Relaxed structures from a DFT study of Fe on Si's site at the Frank partial of interstitial type in Si (Fd-3m)

They can include metastable forms and reference structures, such as a clean host or a free molecule. Learned potentials proposed many of the starting structures, and made any amorphous part.

The host after the guest has left (Si624), relaxed in r2SCAN:
624
Lattice="20.0514 -20.3168 -0.0005 20.2121 20.3168 -0.0013 0 0 15.3992" pbc="T T T"
Si 25.362 -12.398 0.018
Si 25.373 -10.056 0.05
Si 18.658 -9.75 0.024
Si 14.122 -9.149 0.018
Si 20.905 -9.007 0.038
Si 14.136 -6.761 0.049
Si 29.942 4.329 0.04
Si 29.957 6.675 0.014
Si 25.569 6.785 0.039
Si 18.801 9.021 0.028
Si 25.584 9.178 0.002
Si 21.05 9.769 0.011
Si 14.325 10.056 0.045
Si 14.337 12.399 0.003
Si 27.658 -9.528 0.087
Si 27.647 -7.149 0.093
Si 20.925 -6.656 0.072
Si 29.908 -6.557 0.094
Si 23.203 -5.972 0.084
Si 16.371 -5.893 0.068
Si 29.916 -4.159 0.119
Si 23.244 -3.594 0.117
Si 16.383 -3.515 0.113
Si 25.533 -2.893 0.131
Si 11.8 -2.811 0.12
Si 18.662 -2.737 0.116
Si 21.044 2.749 0.113
Si 27.932 2.866 0.111
Si 23.324 3.526 0.103
Si 16.457 3.605 0.127
Si 23.335 5.908 0.057
Si 16.499 5.981 0.087
Si 9.782 6.559 0.123
Si 18.779 6.67 0.067
Si 12.045 7.143 0.106
Si 12.04 9.525 0.084
Si 25.569 -0.462 0.224
Si 18.717 -0.366 0.176
Si 20.994 0.376 0.169
Si 14.17 2.895 0.157
Si 9.763 4.163 0.171
Si 27.847 0.329 0.332
Si 14.178 0.474 0.271
Si 11.917 -0.294 0.422
Si 31.648 1.633 1.393
Si 8.307 -1.339 1.476
Si 33.592 -1.061 1.464
Si 6.019 -1.139 1.601
Si 35.729 -1.913 1.67
Si 5.958 1.123 1.663
Si 33.855 1.187 1.687
Si 22.101 18.344 1.739
Si 19.81 -19.148 1.792
Si 6.389 -4.77 1.845
Si 35.613 -4.222 1.843
Si 8.506 -3.635 1.845
Si 3.849 1.954 1.751
Si 37.896 1.993 1.805
Si 19.941 15.211 1.85
Si 22.136 16.003 1.836
Si 19.957 19.157 1.754
Si 24.126 -16.063 1.876
Si 17.587 -15.984 1.863
Si 19.777 -15.196 1.871
Si 26.448 -13.254 1.942
Si 13.117 -13.148 1.896
Si 19.77 -12.866 1.911
Si 15.295 -12.197 1.909
Si 22.002 -12.141 1.924
Si 15.288 -9.848 1.939
Si 10.809 -9.555 1.914
Si 10.856 -7.182 1.9
Si 33.317 -4.703 1.86
Si 31.231 3.833 1.913
Si 6.369 4.737 1.9
Si 33.362 4.86 1.868
Si 28.816 7.273 1.946
Si 22.199 9.029 1.94
Si 28.876 9.636 1.924
Si 17.687 9.822 1.949
Si 24.428 9.885 1.925
Si 17.706 12.158 1.905
Si 24.435 12.243 1.886
Si 19.943 12.88 1.89
Si 26.617 13.222 1.873
Si 13.243 13.28 1.914
Si 28.743 -10.442 2.016
Si 22.018 -9.805 1.959
Si 24.293 -9.18 1.977
Si 17.514 -9.004 1.953
Si 30.995 -7.487 2.007
Si 24.314 -6.815 2.005
Si 17.525 -6.646 1.988
Si 26.594 -6.197 2.022
Si 12.979 -6.024 1.978
Si 19.787 -5.876 2
Si 26.635 -3.786 2.047
Si 12.968 -3.59 2.036
Si 19.817 -3.514 2.036
Si 22.105 -2.786 2.046
Si 15.229 -2.733 2.045
Si 24.484 2.748 2.034
Si 19.891 3.529 2.034
Si 26.743 3.617 2.027
Si 19.922 5.893 1.995
Si 26.721 6.058 1.976
Si 13.112 6.208 2.034
Si 22.185 6.666 1.98
Si 15.392 6.827 2.008
Si 8.7 7.495 2.032
Si 15.412 9.191 1.971
Si 10.956 10.448 2.009
Si 28.914 -3.131 2.081
Si 22.148 -0.41 2.093
Si 24.425 0.349 2.128
Si 17.577 0.422 2.109
Si 17.602 2.798 2.054
Si 10.797 3.156 2.13
Si 13.075 3.8 2.073
Si 15.309 -0.339 2.167
Si 28.866 -0.675 2.321
Si 10.878 0.719 2.422
Si 30.906 0.2 3.137
Si 8.829 -0.069 3.34
Si 32.512 -1.53 3.463
Si 5.05 -1.931 3.55
Si 36.787 -1.143 3.611
Si 7.154 1.594 3.586
Si 20.796 -18.342 3.724
Si 2.897 -1.161 3.651
Si 2.874 1.151 3.689
Si 36.869 1.168 3.701
Si 34.735 1.952 3.659
Si 18.888 18.355 3.65
Si 20.846 -15.999 3.792
Si 23.061 -15.262 3.806
Si 16.486 -15.217 3.791
Si 16.446 -12.896 3.83
Si 23.088 -12.948 3.846
Si 18.657 -12.093 3.839
Si 11.959 -10.22 3.837
Si 9.707 -6.535 3.816
Si 5.188 -4.221 3.763
Si 9.728 -4.147 3.795
Si 32.236 -3.824 3.776
Si 7.451 3.879 3.821
Si 29.971 4.213 3.848
Si 34.532 4.245 3.781
Si 29.985 6.593 3.84
Si 32.132 7.736 3.822
Si 27.733 10.269 3.85
Si 21.055 12.109 3.819
Si 14.33 12.412 3.84
Si 27.781 12.628 3.814
Si 23.268 12.916 3.808
Si 16.609 12.971 3.819
Si 23.231 15.238 3.766
Si 16.634 15.288 3.774
Si 18.855 16.013 3.762
Si 25.367 -12.392 3.868
Si 25.379 -10.049 3.899
Si 18.657 -9.753 3.874
Si 27.663 -9.518 3.936
Si 14.121 -9.156 3.867
Si 20.905 -9.007 3.888
Si 27.658 -7.136 3.943
Si 14.135 -6.766 3.899
Si 20.927 -6.657 3.921
Si 29.92 -6.549 3.946
Si 23.206 -5.97 3.933
Si 16.37 -5.895 3.917
Si 23.333 5.909 3.911
Si 16.5 5.979 3.935
Si 18.779 6.67 3.916
Si 25.565 6.787 3.899
Si 18.801 9.021 3.876
Si 25.581 9.182 3.859
Si 12.04 9.526 3.93
Si 21.051 9.768 3.861
Si 14.322 10.065 3.888
Si 29.933 -4.149 3.976
Si 23.25 -3.593 3.965
Si 16.383 -3.516 3.962
Si 25.538 -2.886 3.982
Si 11.8 -2.81 3.971
Si 18.662 -2.737 3.964
Si 18.721 -0.366 4.022
Si 21.001 0.376 4.012
Si 21.046 2.749 3.962
Si 27.915 2.837 3.959
Si 14.17 2.895 4.006
Si 23.326 3.527 3.954
Si 16.457 3.604 3.976
Si 9.764 4.163 4.021
Si 9.782 6.56 3.972
Si 12.045 7.144 3.954
Si 25.553 -0.464 4.083
Si 14.176 0.474 4.118
Si 27.823 0.311 4.204
Si 11.917 -0.295 4.271
Si 8.308 -1.339 5.329
Si 31.387 1.375 5.279
Si 33.72 -1.106 5.418
Si 6.021 -1.137 5.454
Si 5.963 1.124 5.525
Si 33.668 1.154 5.505
Si 19.762 -19.15 5.636
Si 35.832 -1.934 5.563
Si 3.854 1.954 5.619
Si 37.832 1.979 5.644
Si 22.08 18.347 5.569
Si 19.928 19.156 5.572
Si 24.126 -16.063 5.728
Si 17.571 -15.994 5.71
Si 19.765 -15.204 5.72
Si 13.089 -13.201 5.742
Si 10.857 -7.192 5.749
Si 6.387 -4.766 5.703
Si 33.319 -4.706 5.711
Si 35.618 -4.235 5.7
Si 8.506 -3.634 5.698
Si 31.206 3.659 5.728
Si 6.37 4.738 5.749
Si 33.321 4.791 5.713
Si 17.703 12.16 5.748
Si 24.433 12.245 5.74
Si 19.939 12.885 5.735
Si 26.614 13.226 5.735
Si 19.934 15.217 5.693
Si 22.13 16.007 5.681
Si 26.448 -13.254 5.791
Si 19.761 -12.873 5.76
Si 15.271 -12.227 5.757
Si 21.995 -12.146 5.774
Si 15.277 -9.871 5.788
Si 22.014 -9.811 5.809
Si 10.811 -9.57 5.761
Si 24.289 -9.186 5.826
Si 17.505 -9.017 5.802
Si 17.519 -6.656 5.837
Si 12.978 -6.03 5.828
Si 19.781 -5.883 5.848
Si 19.92 5.893 5.845
Si 26.728 6.042 5.826
Si 22.183 6.667 5.832
Si 28.846 7.216 5.781
Si 22.198 9.029 5.792
Si 15.411 9.192 5.813
Si 28.889 9.595 5.767
Si 17.686 9.823 5.794
Si 24.425 9.887 5.78
Si 13.248 13.277 5.761
Si 28.744 -10.442 5.863
Si 31.001 -7.494 5.855
Si 24.308 -6.823 5.854
Si 26.588 -6.206 5.872
Si 26.624 -3.8 5.898
Si 12.967 -3.594 5.886
Si 19.812 -3.52 5.883
Si 28.902 -3.156 5.938
Si 22.1 -2.791 5.892
Si 15.227 -2.736 5.893
Si 22.137 -0.414 5.943
Si 24.481 2.743 5.886
Si 17.6 2.798 5.902
Si 19.889 3.529 5.882
Si 26.743 3.601 5.881
Si 13.076 3.801 5.922
Si 13.113 6.208 5.883
Si 15.392 6.828 5.854
Si 8.7 7.496 5.881
Si 10.959 10.444 5.857
Si 15.305 -0.34 6.014
Si 24.41 0.344 5.982
Si 17.57 0.421 5.952
Si 10.798 3.156 5.98
Si 28.85 -0.717 6.21
Si 10.886 0.719 6.271
Si 8.841 -0.071 7.189
Si 30.87 0.098 7.185
Si 5.029 -1.923 7.395
Si 32.537 -1.581 7.35
Si 7.174 1.595 7.434
Si 2.87 -1.159 7.491
Si 36.861 -1.14 7.484
Si 2.836 1.153 7.539
Si 36.774 1.172 7.538
Si 34.602 1.926 7.49
Si 18.943 18.356 7.51
Si 20.745 -18.348 7.574
Si 20.834 -16.005 7.64
Si 16.467 -15.235 7.64
Si 5.178 -4.21 7.612
Si 9.73 -4.152 7.645
Si 32.239 -3.865 7.646
Si 34.509 4.224 7.633
Si 23.223 15.243 7.615
Si 16.641 15.276 7.627
Si 18.858 16.014 7.613
Si 23.052 -15.268 7.655
Si 23.081 -12.955 7.696
Si 16.43 -12.912 7.678
Si 25.361 -12.4 7.717
Si 18.643 -12.105 7.688
Si 11.957 -10.236 7.685
Si 25.373 -10.058 7.748
Si 18.647 -9.764 7.723
Si 14.117 -9.167 7.716
Si 20.895 -9.017 7.736
Si 14.133 -6.775 7.748
Si 9.709 -6.542 7.665
Si 7.454 3.881 7.67
Si 29.989 4.132 7.692
Si 30.003 6.533 7.689
Si 25.572 6.78 7.747
Si 32.127 7.715 7.672
Si 18.798 9.023 7.725
Si 25.585 9.174 7.708
Si 21.047 9.771 7.71
Si 14.325 10.057 7.734
Si 27.748 10.238 7.695
Si 21.049 12.113 7.667
Si 14.337 12.401 7.684
Si 27.789 12.606 7.662
Si 23.261 12.921 7.657
Si 16.615 12.961 7.671
Si 27.658 -9.53 7.785
Si 27.651 -7.151 7.792
Si 20.917 -6.667 7.769
Si 29.917 -6.573 7.794
Si 23.195 -5.982 7.782
Si 16.366 -5.901 7.765
Si 29.928 -4.182 7.823
Si 23.234 -3.606 7.813
Si 16.379 -3.521 7.81
Si 25.519 -2.906 7.831
Si 11.802 -2.812 7.821
Si 18.656 -2.742 7.811
Si 21.039 2.748 7.81
Si 27.908 2.803 7.816
Si 23.32 3.527 7.802
Si 16.457 3.604 7.825
Si 23.335 5.908 7.76
Si 16.499 5.98 7.784
Si 9.784 6.561 7.821
Si 18.777 6.671 7.765
Si 12.047 7.143 7.804
Si 12.042 9.525 7.781
Si 25.522 -0.483 7.936
Si 18.703 -0.369 7.867
Si 20.972 0.375 7.851
Si 14.17 2.895 7.856
Si 9.766 4.165 7.871
Si 14.181 0.473 7.97
Si 11.921 -0.296 8.122
Si 27.793 0.27 8.069
Si 8.302 -1.341 9.173
Si 6.013 -1.136 9.297
Si 33.794 -1.133 9.25
Si 31.329 1.269 9.33
Si 35.893 -1.953 9.411
Si 5.97 1.125 9.361
Si 33.625 1.124 9.41
Si 3.862 1.953 9.446
Si 22.088 18.352 9.431
Si 19.941 19.16 9.443
Si 19.699 -19.147 9.488
Si 6.385 -4.764 9.543
Si 8.505 -3.635 9.544
Si 37.743 1.971 9.5
Si 19.932 15.219 9.547
Si 22.127 16.01 9.533
Si 24.125 -16.064 9.575
Si 17.554 -16.002 9.562
Si 19.752 -15.214 9.569
Si 26.448 -13.256 9.64
Si 13.078 -13.219 9.596
Si 19.749 -12.883 9.609
Si 15.261 -12.239 9.607
Si 21.984 -12.158 9.623
Si 15.271 -9.881 9.637
Si 10.812 -9.582 9.61
Si 10.858 -7.2 9.598
Si 33.331 -4.746 9.563
Si 35.626 -4.248 9.552
Si 31.199 3.591 9.608
Si 6.369 4.736 9.598
Si 33.303 4.769 9.568
Si 28.867 7.17 9.637
Si 22.196 9.029 9.638
Si 28.9 9.563 9.618
Si 17.686 9.821 9.647
Si 24.424 9.887 9.624
Si 17.704 12.158 9.603
Si 24.43 12.245 9.585
Si 19.938 12.886 9.588
Si 13.256 13.248 9.609
Si 26.611 13.228 9.571
Si 28.743 -10.447 9.713
Si 22.001 -9.825 9.658
Si 24.275 -9.205 9.675
Si 17.498 -9.025 9.651
Si 31.002 -7.5 9.708
Si 24.287 -6.848 9.703
Si 17.513 -6.663 9.686
Si 26.563 -6.244 9.72
Si 12.978 -6.034 9.676
Si 19.773 -5.891 9.697
Si 26.58 -3.852 9.743
Si 12.968 -3.596 9.735
Si 19.802 -3.527 9.732
Si 22.085 -2.8 9.738
Si 15.228 -2.737 9.744
Si 24.469 2.737 9.732
Si 19.889 3.529 9.733
Si 26.738 3.591 9.729
Si 19.919 5.893 9.694
Si 26.73 6.031 9.675
Si 13.113 6.208 9.733
Si 22.182 6.667 9.679
Si 15.392 6.827 9.705
Si 8.7 7.492 9.73
Si 15.412 9.19 9.664
Si 10.958 10.44 9.709
Si 28.85 -3.236 9.771
Si 22.091 -0.421 9.778
Si 24.339 0.339 9.801
Si 17.575 0.421 9.807
Si 17.6 2.798 9.753
Si 10.798 3.156 9.83
Si 13.076 3.8 9.772
Si 15.309 -0.341 9.867
Si 28.795 -0.835 10.036
Si 10.882 0.718 10.12
Si 8.833 -0.073 11.036
Si 30.832 -0.259 11.083
Si 5.04 -1.927 11.246
Si 32.67 -1.683 11.165
Si 2.885 -1.161 11.347
Si 7.164 1.593 11.283
Si 20.776 -18.347 11.383
Si 36.848 -1.135 11.355
Si 2.86 1.151 11.364
Si 36.699 1.176 11.424
Si 34.504 1.938 11.419
Si 18.934 18.362 11.373
Si 20.838 -16.005 11.485
Si 23.053 -15.268 11.502
Si 16.462 -15.235 11.494
Si 23.081 -12.956 11.543
Si 16.426 -12.911 11.53
Si 18.64 -12.107 11.537
Si 11.957 -10.242 11.535
Si 9.708 -6.539 11.508
Si 5.182 -4.216 11.459
Si 9.729 -4.149 11.491
Si 32.26 -3.927 11.497
Si 7.452 3.879 11.52
Si 34.495 4.239 11.493
Si 32.129 7.705 11.531
Si 27.74 10.254 11.522
Si 21.051 12.111 11.517
Si 14.339 12.392 11.541
Si 27.784 12.617 11.497
Si 23.263 12.92 11.505
Si 16.616 12.961 11.526
Si 23.226 15.242 11.462
Si 16.642 15.275 11.485
Si 18.856 16.018 11.467
Si 25.361 -12.401 11.566
Si 25.371 -10.06 11.598
Si 18.643 -9.767 11.572
Si 27.657 -9.534 11.635
Si 14.117 -9.168 11.566
Si 20.89 -9.023 11.586
Si 27.648 -7.157 11.643
Si 14.134 -6.775 11.597
Si 20.908 -6.673 11.618
Si 29.916 -6.571 11.648
Si 23.183 -5.994 11.63
Si 16.368 -5.901 11.616
Si 30.004 4.053 11.583
Si 23.334 5.908 11.607
Si 16.499 5.981 11.635
Si 30.015 6.487 11.564
Si 18.778 6.67 11.616
Si 25.569 6.783 11.589
Si 18.799 9.022 11.576
Si 25.583 9.177 11.551
Si 12.041 9.523 11.633
Si 21.048 9.77 11.56
Si 14.326 10.051 11.587
Si 29.927 -4.179 11.671
Si 23.215 -3.619 11.661
Si 16.381 -3.52 11.661
Si 25.492 -2.928 11.672
Si 11.801 -2.811 11.669
Si 18.659 -2.74 11.665
Si 25.423 -0.502 11.728
Si 18.713 -0.368 11.726
Si 20.988 0.375 11.717
Si 21.042 2.748 11.662
Si 27.887 2.773 11.662
Si 14.17 2.895 11.707
Si 23.322 3.526 11.653
Si 16.457 3.605 11.676
Si 9.764 4.163 11.72
Si 9.782 6.559 11.671
Si 12.046 7.142 11.655
Si 27.645 0.243 11.813
Si 14.179 0.474 11.82
Si 11.918 -0.295 11.971
Si 8.305 -1.341 13.024
Si 6.017 -1.138 13.15
Si 33.78 -1.108 13.135
Si 5.96 1.123 13.211
Si 19.771 -19.148 13.299
Si 35.882 -1.936 13.289
Si 3.85 1.952 13.295
Si 37.843 1.984 13.289
Si 22.093 18.348 13.283
Si 19.946 19.157 13.299
Si 24.125 -16.065 13.424
Si 17.572 -15.993 13.407
Si 19.765 -15.206 13.416
Si 10.857 -7.19 13.443
Si 6.387 -4.768 13.392
Si 33.338 -4.762 13.424
Si 35.626 -4.236 13.407
Si 8.505 -3.636 13.393
Si 33.67 1.155 13.436
Si 6.368 4.736 13.448
Si 33.338 4.84 13.442
Si 28.887 9.603 13.443
Si 24.433 12.244 13.434
Si 19.941 12.883 13.437
Si 26.615 13.224 13.419
Si 19.938 15.215 13.394
Si 22.133 16.006 13.383
Si 26.447 -13.256 13.491
Si 13.101 -13.165 13.464
Si 19.758 -12.877 13.456
Si 15.282 -12.21 13.464
Si 21.99 -12.155 13.471
Si 15.281 -9.859 13.49
Si 22.003 -9.823 13.508
Si 10.811 -9.568 13.453
Si 24.274 -9.205 13.525
Si 17.508 -9.012 13.503
Si 17.52 -6.652 13.538
Si 12.979 -6.028 13.524
Si 19.781 -5.882 13.549
Si 30.713 -0.262 13.518
Si 19.92 5.893 13.544
Si 26.728 6.044 13.517
Si 22.183 6.666 13.528
Si 28.841 7.226 13.453
Si 22.198 9.029 13.488
Si 15.412 9.192 13.519
Si 17.687 9.821 13.499
Si 24.426 9.887 13.472
Si 17.706 12.157 13.456
Si 13.258 13.237 13.469
Si 28.742 -10.446 13.565
Si 31.001 -7.498 13.561
Si 24.282 -6.849 13.553
Si 26.555 -6.25 13.568
Si 26.563 -3.862 13.591
Si 12.968 -3.592 13.584
Si 19.811 -3.519 13.586
Si 28.815 -3.222 13.612
Si 22.097 -2.792 13.595
Si 15.229 -2.735 13.594
Si 22.132 -0.415 13.649
Si 24.48 2.741 13.583
Si 17.601 2.799 13.604
Si 19.889 3.529 13.584
Si 26.743 3.602 13.573
Si 13.076 3.801 13.623
Si 31.218 3.759 13.566
Si 13.113 6.208 13.584
Si 15.392 6.828 13.558
Si 8.699 7.492 13.582
Si 10.956 10.441 13.561
Si 15.308 -0.34 13.718
Si 24.402 0.342 13.682
Si 17.575 0.422 13.659
Si 10.797 3.156 13.68
Si 28.537 -0.802 13.765
Si 10.881 0.719 13.971
Si 31.577 1.63 14.382
Si 32.362 -1.592 14.869
Si 8.833 -0.07 14.886
Si 5.04 -1.928 15.097
Si 7.159 1.593 15.132
Si 20.768 -18.343 15.242
Si 2.885 -1.161 15.2
Si 36.874 -1.14 15.218
Si 2.853 1.153 15.221
Si 34.872 1.966 15.211
Si 18.95 18.344 15.235
Si 20.841 -16.001 15.336
Si 16.498 -15.209 15.344
Si 5.184 -4.218 15.309
Si 9.729 -4.149 15.341
Si 32.233 -3.871 15.303
Si 36.978 1.168 15.255
Si 34.552 4.248 15.337
Si 27.786 12.616 15.349
Si 23.229 15.239 15.314
Si 16.644 15.28 15.334
Si 18.867 16.005 15.319
Si 23.057 -15.266 15.353
Si 23.084 -12.953 15.394
Si 16.454 -12.889 15.381
Si 18.663 -12.09 15.388
Si 11.957 -10.202 15.388
Si 9.709 -6.539 15.359
Si 7.451 3.879 15.37
Si 32.128 7.761 15.384
Si 27.743 10.252 15.376
Si 21.053 12.11 15.367
Si 23.266 12.917 15.356
Si 16.615 12.964 15.377
